Relaxed structures: Cmcm ScGe(001) on Pm-3m LaZn(110)

4 cells of ScGe(001) on 4 of LaZn(110), with [1-10] along [1-10]; the film is strained by +1.1% and −3.2% in the plane and +0.9% along its normal. The learned potential PET-MAD placed the film on the substrate, for up to three pairs of terminations. DFT then relaxed up to 6 Å on each side of the interface, with the rest of the substrate held and the rest of the film rigid, and the same atoms of each slab alone.

The interface (28 Ge, 20 La, 28 Sc and 20 Zn atoms), relaxed in r2SCAN+rVV10:
96
Lattice="0 5.2841 0 -14.9456 0 0 0 0 38.4" pbc="T T F"
La -11.21 5.269 7.093
La -7.474 5.269 7.093
La -3.737 5.269 7.093
La -0.001 5.269 7.093
Zn -13.073 2.626 7.224
Zn -9.337 2.626 7.224
Zn -5.6 2.626 7.224
Zn -1.864 2.626 7.224
Zn -13.072 0.005 9.602
Zn -9.336 0.005 9.602
Zn -5.599 0.005 9.602
Zn -1.863 0.005 9.602
La -14.944 2.642 9.775
La -11.207 2.642 9.775
La -7.471 2.642 9.775
La -3.735 2.642 9.775
La -11.209 0 12.328
La -7.473 0 12.328
La -3.736 0 12.328
La 0 0 12.328
Zn -13.077 2.642 12.328
Zn -9.341 2.642 12.328
Zn -5.605 2.642 12.328
Zn -1.868 2.642 12.328
La -0.025 2.923 14.722
Zn -13.033 0.314 14.938
Zn -5.572 0.379 14.901
La -11.216 2.866 14.892
Zn -9.391 0.317 15.041
Zn -1.878 0.387 15.037
La -7.577 2.936 15.059
La -3.796 3.016 15.061
Zn -13.171 1.96 17.137
Zn -1.03 1.894 17.362
La -14.793 4.522 17.394
Zn -9.694 2.191 17.553
La -11.209 4.788 17.582
La -7.28 0.354 17.656
Zn -5.688 3.091 17.697
La -3.555 0.703 17.782
Ge -2.045 3.365 19.558
Ge -9.457 0.558 19.791
Ge -5.691 1.711 19.869
Sc -12.152 2 19.889
Sc -8.316 3.192 19.889
Ge -13.207 4.627 19.9
Sc -0.904 0.774 20.066
Sc -4.709 4.377 20.067
Sc -3.612 1.993 21.747
Ge -10.072 2.151 21.741
Sc -14.887 3.399 21.744
Sc -11.12 4.675 21.742
Sc -7.405 0.623 21.765
Ge -13.784 0.893 21.823
Ge -6.374 3.359 21.848
Ge -2.6 4.754 21.779
Ge -9.412 0.424 23.675
Sc -0.891 0.563 23.671
Ge -5.664 1.721 23.689
Sc -12.069 1.894 23.691
Ge -1.924 3.07 23.686
Sc -8.378 3.177 23.693
Ge -13.136 4.399 23.692
Sc -4.616 4.492 23.684
Sc -7.364 0.647 25.588
Ge -13.8 0.765 25.59
Sc -3.628 1.968 25.588
Ge -10.064 2.086 25.59
Sc -14.837 3.289 25.588
Ge -6.327 3.407 25.59
Sc -11.101 4.61 25.588
Ge -2.591 4.728 25.59
Ge -9.409 0.451 27.469
Sc -0.893 0.583 27.461
Ge -5.673 1.772 27.469
Sc -12.102 1.904 27.461
Ge -1.937 3.093 27.469
Sc -8.366 3.225 27.461
Ge -13.146 4.414 27.469
Sc -4.63 4.546 27.461
Sc -7.397 0.714 29.406
Ge -13.804 0.809 29.376
Sc -3.661 2.035 29.406
Ge -10.068 2.13 29.376
Sc -14.87 3.356 29.406
Ge -6.332 3.451 29.376
Sc -11.134 4.677 29.406
Ge -2.595 4.772 29.376
Sc -0.89 0.593 31.215
Sc -12.099 1.914 31.215
Sc -8.363 3.236 31.215
Sc -4.627 4.556 31.215
Ge -9.516 0.691 31.381
Ge -5.78 2.012 31.381
Ge -2.043 3.333 31.381
Ge -13.253 4.654 31.381

The strained slab of Cmcm ScGe(001) alone (28 Ge and 28 Sc atoms), relaxed in r2SCAN+rVV10:
56
Lattice="0 5.2841 0 -14.9456 0 0 0 0 25.6" pbc="T T F"
Ge -9.49 0.67 6.973
Ge -5.754 1.991 6.973
Ge -2.018 3.312 6.973
Ge -13.227 4.633 6.973
Sc -0.859 0.584 7.152
Sc -12.068 1.905 7.152
Sc -8.332 3.226 7.152
Sc -4.596 4.548 7.152
Sc -7.358 0.675 8.965
Ge -13.759 0.757 8.976
Sc -3.622 1.996 8.965
Ge -10.023 2.078 8.976
Sc -14.831 3.317 8.965
Ge -6.286 3.399 8.976
Sc -11.095 4.638 8.965
Ge -2.55 4.72 8.976
Ge -9.364 0.392 10.898
Sc -0.852 0.537 10.901
Ge -5.627 1.713 10.898
Sc -12.061 1.858 10.901
Ge -1.891 3.034 10.898
Sc -8.324 3.179 10.901
Ge -13.1 4.355 10.898
Sc -4.588 4.5 10.901
Sc -7.328 0.625 12.799
Ge -13.764 0.743 12.801
Sc -3.592 1.946 12.799
Ge -10.028 2.064 12.801
Sc -14.801 3.267 12.799
Ge -6.291 3.385 12.801
Sc -11.065 4.588 12.799
Ge -2.555 4.706 12.801
Ge -9.373 0.428 14.68
Sc -0.857 0.56 14.672
Ge -5.637 1.749 14.68
Sc -12.066 1.881 14.672
Ge -1.9 3.07 14.68
Sc -8.33 3.202 14.672
Ge -13.11 4.391 14.68
Sc -4.593 4.523 14.672
Sc -7.361 0.691 16.617
Ge -13.768 0.786 16.587
Sc -3.625 2.012 16.617
Ge -10.032 2.107 16.587
Sc -14.834 3.333 16.617
Ge -6.295 3.428 16.587
Sc -11.098 4.654 16.617
Ge -2.559 4.749 16.587
Sc -0.854 0.571 18.426
Sc -12.063 1.892 18.426
Sc -8.327 3.213 18.426
Sc -4.59 4.534 18.426
Ge -9.48 0.668 18.592
Ge -5.744 1.989 18.592
Ge -2.007 3.31 18.592
Ge -13.216 4.631 18.592
